Relaxed structures: P63/mmc Ti(0001) on P-3m1 SrZn2As2(0001)

9 cells of Ti(0001) on 4 of SrZn2As2(0001), with [1-210] along [11-20]; the film is strained by −4.4% and −4.4% in the plane and +3.0% along its normal. The learned potential PET-MAD placed the film on the substrate, for up to three pairs of terminations. DFT then relaxed up to 6 Å on each side of the interface, with the rest of the substrate held and the rest of the film rigid, and the same atoms of each slab alone.

The interface (As32Sr16Ti45Zn32), relaxed in r2SCAN+rVV10:
125
Lattice="8.4045 0 0 -4.2022 7.2785 0 0 0 51.84" pbc="T T F"
Zn 2.1 1.214 6.707
Zn 6.303 1.214 6.707
Zn -0.001 4.853 6.707
Zn 4.202 4.853 6.707
As -0.003 2.425 7.055
As 4.199 2.425 7.055
As -2.104 6.065 7.055
As 2.098 6.065 7.055
Sr 0 0.004 9.161
Sr 4.203 0.004 9.161
Sr -2.101 3.643 9.161
Sr 2.101 3.643 9.161
As 2.101 1.213 11.132
As 6.303 1.213 11.132
As 0 4.852 11.132
As 4.202 4.852 11.132
Zn 0 2.426 11.852
Zn 4.202 2.426 11.852
Zn -2.101 6.065 11.852
Zn 2.101 6.065 11.852
Zn 2.101 1.213 13.721
Zn 6.303 1.213 13.721
Zn 0 4.852 13.721
Zn 4.202 4.852 13.721
As 0 2.426 14.441
As 4.202 2.426 14.441
As -2.101 6.065 14.441
As 2.101 6.065 14.441
Sr 0 0 16.41
Sr 4.202 0 16.41
Sr -2.101 3.639 16.41
Sr 2.101 3.639 16.41
As 2.101 1.213 18.379
As 6.303 1.213 18.379
As 0 4.852 18.379
As 4.202 4.852 18.379
Zn 0 2.426 19.099
Zn 4.202 2.426 19.099
Zn -2.101 6.065 19.099
Zn 2.101 6.065 19.099
Zn 2.101 1.213 20.967
Zn 6.303 1.213 20.967
Zn 0 4.852 20.967
Zn 4.202 4.852 20.967
As 0 2.426 21.688
As 4.202 2.426 21.688
As -2.101 6.065 21.688
As 2.101 6.065 21.688
Sr 0 0 23.657
Sr 4.202 0 23.657
Sr -2.101 3.639 23.657
Sr 2.101 3.639 23.657
As 2.101 1.213 25.626
As 6.303 1.213 25.626
As 0 4.852 25.626
As 4.202 4.852 25.626
Zn 0 2.426 26.346
Zn 4.202 2.426 26.346
Zn -2.101 6.065 26.346
Zn 2.101 6.065 26.346
Zn 2.101 1.213 28.214
Zn 6.303 1.213 28.214
Zn 0 4.852 28.214
Zn 4.202 4.852 28.214
As -0.003 2.428 28.924
As 4.205 2.427 28.926
As -2.101 6.062 28.926
As 2.101 6.066 28.939
Sr 0.036 0.032 30.864
Sr 4.146 0.032 30.873
Sr 2.092 3.592 30.863
Sr 6.295 3.643 30.913
As 6.298 1.193 32.822
As 0.015 4.866 32.821
As 4.162 4.875 32.825
Zn 2.078 6.079 32.917
As 2.089 1.218 33.792
Zn -0.248 2.568 33.765
Zn 4.446 2.568 33.792
Zn -2.102 5.78 33.794
Ti 2.091 4.139 34.72
Ti 3.759 7.032 34.728
Ti 0.485 6.997 34.85
Ti 6.293 1.848 35.704
Ti -0.555 4.541 35.706
Ti 4.742 4.538 35.706
Ti 0.724 2.007 36.099
Ti 3.445 2.024 36.1
Ti -2.13 6.92 36.102
Ti 2.186 6.004 36.859
Ti -2.09 3.628 37.926
Ti 4.982 1.153 38.115
Ti 7.627 1.156 38.127
Ti 0.704 3.724 38.132
Ti -0.612 6.017 38.12
Ti 3.521 3.719 38.165
Ti 4.84 6.002 38.163
Ti 2.096 1.212 38.338
Ti 0.712 2.011 40.51
Ti 3.514 2.011 40.51
Ti 6.315 2.011 40.51
Ti -0.689 4.437 40.51
Ti 2.113 4.437 40.51
Ti 4.914 4.437 40.51
Ti -2.089 6.864 40.51
Ti 0.712 6.864 40.51
Ti 3.514 6.864 40.51
Ti -0.688 1.199 42.918
Ti 2.114 1.199 42.918
Ti 4.915 1.199 42.918
Ti -2.088 3.625 42.918
Ti 0.713 3.625 42.918
Ti 3.515 3.625 42.918
Ti -3.489 6.051 42.918
Ti -0.688 6.051 42.918
Ti 2.114 6.051 42.918
Ti 0.709 2.003 45.157
Ti 3.511 2.003 45.157
Ti 6.312 2.003 45.157
Ti -0.691 4.429 45.157
Ti 2.11 4.429 45.157
Ti 4.912 4.429 45.157
Ti -2.092 6.855 45.157
Ti 0.709 6.855 45.157
Ti 3.511 6.855 45.157

The strained slab of P63/mmc Ti(0001) alone (Ti45), relaxed in r2SCAN+rVV10:
45
Lattice="8.4045 0 0 -4.2022 7.2785 0 0 0 22.4" pbc="T T F"
Ti 0.722 2.01 6.515
Ti 3.524 2.009 6.506
Ti 6.323 2.005 6.51
Ti -0.68 4.433 6.51
Ti 2.122 4.434 6.506
Ti 4.924 4.435 6.515
Ti -2.079 6.862 6.507
Ti 0.719 6.86 6.515
Ti 3.524 6.86 6.507
Ti -0.68 1.198 8.743
Ti 2.125 1.198 8.742
Ti 4.923 1.2 8.744
Ti -2.079 3.623 8.743
Ti 0.722 3.628 8.744
Ti 3.522 3.624 8.742
Ti -0.681 6.05 8.744
Ti -3.48 6.053 8.744
Ti 2.124 6.051 8.741
Ti 0.696 2.023 11.2
Ti 3.497 2.023 11.2
Ti 6.299 2.023 11.2
Ti -0.705 4.45 11.2
Ti 2.097 4.45 11.2
Ti 4.898 4.45 11.2
Ti -2.106 6.876 11.2
Ti 0.696 6.876 11.2
Ti 3.497 6.876 11.2
Ti 2.097 1.211 13.608
Ti 4.899 1.211 13.608
Ti 7.7 1.211 13.608
Ti 0.697 3.637 13.608
Ti 3.498 3.637 13.608
Ti 6.3 3.637 13.608
Ti -0.704 6.064 13.608
Ti 2.097 6.064 13.608
Ti 4.899 6.064 13.608
Ti 0.693 2.015 15.847
Ti 3.495 2.015 15.847
Ti 6.296 2.015 15.847
Ti -0.708 4.441 15.847
Ti 2.094 4.441 15.847
Ti 4.895 4.441 15.847
Ti -2.108 6.867 15.847
Ti 0.693 6.867 15.847
Ti 3.495 6.867 15.847
